Relaxed structures from a DFT study of Ru substituting for Ni at the (110) twin boundary in MnP-type NiSi

They can include metastable forms and reference structures, such as a clean host or a free molecule. Learned potentials proposed many of the starting structures, and made any amorphous part.

A bicrystal and its third vector (Ni71RuSi72), relaxed in r2SCAN:
144
Lattice="5.5689 6.1081 0.0018 -5.5689 6.1081 0.0004 0.003 0.0046 25.0851" pbc="T T T"
Ni -0.31 5.524 0.005
Ni -0.309 11.631 0.007
Si -0.961 3.305 0.41
Si -0.964 9.412 0.411
Si -1.76 7.002 0.973
Si 3.809 7.001 0.971
Ni 0.386 1.611 1.335
Ni -2.457 4.825 1.302
Ni 3.112 4.825 1.304
Ni 0.386 7.721 1.334
Si -4.616 5.464 1.926
Si 0.953 5.465 1.929
Si 1.889 3.076 2.235
Si 1.888 9.185 2.237
Ni -0.345 3.758 2.729
Ni -0.348 9.867 2.729
Ni -3.111 6.895 2.862
Ni 2.458 6.899 2.86
Si -0.906 1.533 3.268
Si -0.904 7.64 3.271
Si -1.849 5.163 3.63
Si 3.715 5.164 3.635
Ni -2.441 2.94 4.192
Ni -5.224 5.923 4.155
Ni 0.346 5.92 4.161
Ni -2.44 9.049 4.191
Si 0.944 3.665 4.649
Si 0.943 9.772 4.644
Si -3.713 7.344 5.089
Si 1.859 7.341 5.086
Ni -0.34 1.966 5.525
Ni -0.339 8.074 5.525
Ni -3.123 5.086 5.567
Ni 2.448 5.083 5.584
Si -0.926 5.807 6.07
Si 4.643 5.807 6.065
Si -1.857 3.37 6.456
Si -1.855 9.474 6.455
Ni 0.337 4.091 6.949
Ni 0.335 10.195 6.941
Ni -2.44 7.21 6.998
Ni 3.128 7.206 6.996
Si 0.931 1.831 7.442
Si 0.936 7.946 7.435
Si -3.729 5.509 7.857
Si 1.84 5.515 7.884
Ni -0.339 6.247 8.334
Ni 5.221 6.232 8.328
Ni 2.44 3.268 8.356
Ni 2.437 9.371 8.368
Si -0.937 4.02 8.88
Si -0.933 10.118 8.894
Si 3.689 7.647 9.259
Si -1.874 7.654 9.258
Ni 0.303 2.299 9.644
Ni 0.341 8.388 9.658
Ni -2.446 5.395 9.769
Ni 3.128 5.418 9.801
Si -4.696 6.069 10.277
Si 0.885 6.101 10.307
Si 1.845 3.716 10.615
Si 1.847 9.801 10.607
Ni -0.319 4.332 11.217
Ni 2.404 7.553 11.205
Ni -0.315 10.443 11.221
Ru -3.185 7.553 11.266
Si -1.01 2.157 11.569
Si -0.971 8.275 11.574
Si -1.773 5.834 12.114
Si 3.741 5.863 12.119
Ni -2.468 3.634 12.534
Ni 0.26 0.552 12.595
Ni 3.15 3.693 12.569
Ni 0.338 6.7 12.575
Si 1.007 2.781 12.946
Si 0.97 8.917 12.976
Si -3.788 5.236 13.494
Si 1.78 5.217 13.528
Ni -0.368 4.486 13.853
Ni 2.456 7.405 13.875
Ni -0.359 10.608 13.9
Ni -3.112 7.409 13.962
Si -0.933 6.754 14.486
Si 4.611 6.766 14.499
Si -1.879 3.044 14.789
Si -1.869 9.166 14.812
Ni 0.344 2.37 15.29
Ni 0.354 8.475 15.291
Ni -2.451 5.331 15.407
Ni 3.115 5.336 15.429
Si 0.901 4.593 15.82
Si 0.912 10.702 15.829
Si -3.721 7.066 16.205
Si 1.853 7.07 16.198
Ni -0.339 6.313 16.72
Ni 5.23 6.31 16.725
Ni 2.449 9.303 16.748
Ni 2.444 3.189 16.758
Si -0.935 2.459 17.205
Si -0.935 8.568 17.211
Si -1.849 4.896 17.639
Si 3.72 4.89 17.649
Ni 0.347 4.159 18.089
Ni -2.442 7.149 18.138
Ni 3.128 7.148 18.138
Ni 0.348 10.267 18.093
Si -4.637 6.429 18.63
Si 0.931 6.43 18.627
Si 1.865 2.76 19.02
Si 1.866 8.867 19.015
Ni -0.33 2.041 19.507
Ni -0.331 8.15 19.511
Ni -3.119 5.029 19.554
Ni 2.449 5.028 19.558
Si -0.923 4.299 19.996
Si -0.923 10.406 20.003
Si -1.837 6.73 20.439
Si 3.733 6.729 20.437
Ni -2.433 2.876 20.923
Ni -5.218 6.004 20.892
Ni 0.349 6.005 20.891
Ni -2.434 8.986 20.93
Si 0.941 2.12 21.454
Si 0.94 8.228 21.452
Si -3.683 4.595 21.813
Si 1.884 4.597 21.817
Ni -0.322 3.852 22.222
Ni -0.321 9.96 22.227
Ni -3.125 6.821 22.357
Ni 2.444 6.822 22.354
Si -0.89 6.14 22.848
Si 4.678 6.14 22.848
Si -1.826 2.42 23.154
Si -1.826 8.527 23.158
Ni 0.332 1.779 23.782
Ni -2.392 4.676 23.75
Ni 3.177 4.676 23.751
Ni 0.334 7.889 23.781
Si 1.03 3.957 24.114
Si 1.031 10.065 24.115
Si -3.741 6.369 24.675
Si 1.828 6.368 24.674
Ni -3.088 8.586 25.079
Ni 2.482 8.586 25.079

A bicrystal and its third vector (Ni35RuSi36), relaxed in r2SCAN:
72
Lattice="5.5689 0 0.0006 0 6.1081 0.004 0.0029 0.0163 25.1164" pbc="T T T"
Ni 5.258 5.526 0.007
Si 4.605 3.307 0.409
Si 3.808 0.898 0.972
Ni 0.385 1.615 1.336
Ni 3.111 4.83 1.303
Si 0.953 5.467 1.928
Si 1.887 3.081 2.235
Ni 5.22 3.763 2.727
Ni 2.456 0.793 2.86
Si 4.662 1.537 3.271
Si 3.714 5.167 3.634
Ni 3.127 2.944 4.191
Ni 0.343 5.925 4.159
Si 0.94 3.666 4.644
Si 1.855 1.238 5.088
Ni 5.228 1.967 5.525
Ni 2.442 5.085 5.574
Si 4.638 5.811 6.067
Si 3.712 3.372 6.455
Ni 0.332 4.094 6.94
Ni 3.128 1.108 6.995
Si 0.935 1.84 7.439
Si 1.834 5.519 7.862
Ni 5.221 0.138 8.328
Ni 2.433 3.28 8.357
Si 4.63 4.017 8.881
Si 3.689 1.55 9.263
Ni 0.311 2.297 9.643
Ni 3.116 5.394 9.775
Si 0.86 6.069 10.295
Si 1.854 3.701 10.622
Ni 5.258 4.314 11.217
Ru 2.382 1.438 11.28
Si 4.604 2.148 11.591
Si 3.795 5.827 12.117
Ni 0.285 0.553 12.641
Ni 3.155 3.679 12.583
Si 1.009 2.783 12.974
Si 1.799 5.233 13.522
Ni 5.227 4.482 13.896
Ni 2.448 1.31 13.998
Si 4.62 0.658 14.526
Si 3.701 3.065 14.835
Ni 0.345 2.384 15.32
Ni 3.116 5.343 15.45
Si 0.902 4.609 15.85
Si 1.845 0.973 16.241
Ni 5.229 0.219 16.755
Ni 2.446 3.215 16.783
Si 4.638 2.476 17.241
Si 3.72 4.911 17.675
Ni 0.346 4.178 18.126
Ni 3.127 1.059 18.169
Si 0.931 0.342 18.66
Si 1.865 2.777 19.047
Ni 5.238 2.063 19.543
Ni 2.449 5.046 19.587
Si 4.645 4.32 20.033
Si 3.73 0.642 20.469
Ni 0.349 6.027 20.922
Ni 3.134 2.899 20.958
Si 0.938 2.144 21.486
Si 1.884 4.619 21.847
Ni 5.246 3.876 22.259
Ni 2.442 0.738 22.388
Si 4.677 0.057 22.878
Si 3.742 2.444 23.189
Ni 0.332 1.805 23.813
Ni 3.176 4.702 23.782
Si 1.03 3.983 24.146
Si 1.827 0.285 24.707
Ni 2.479 2.504 25.11
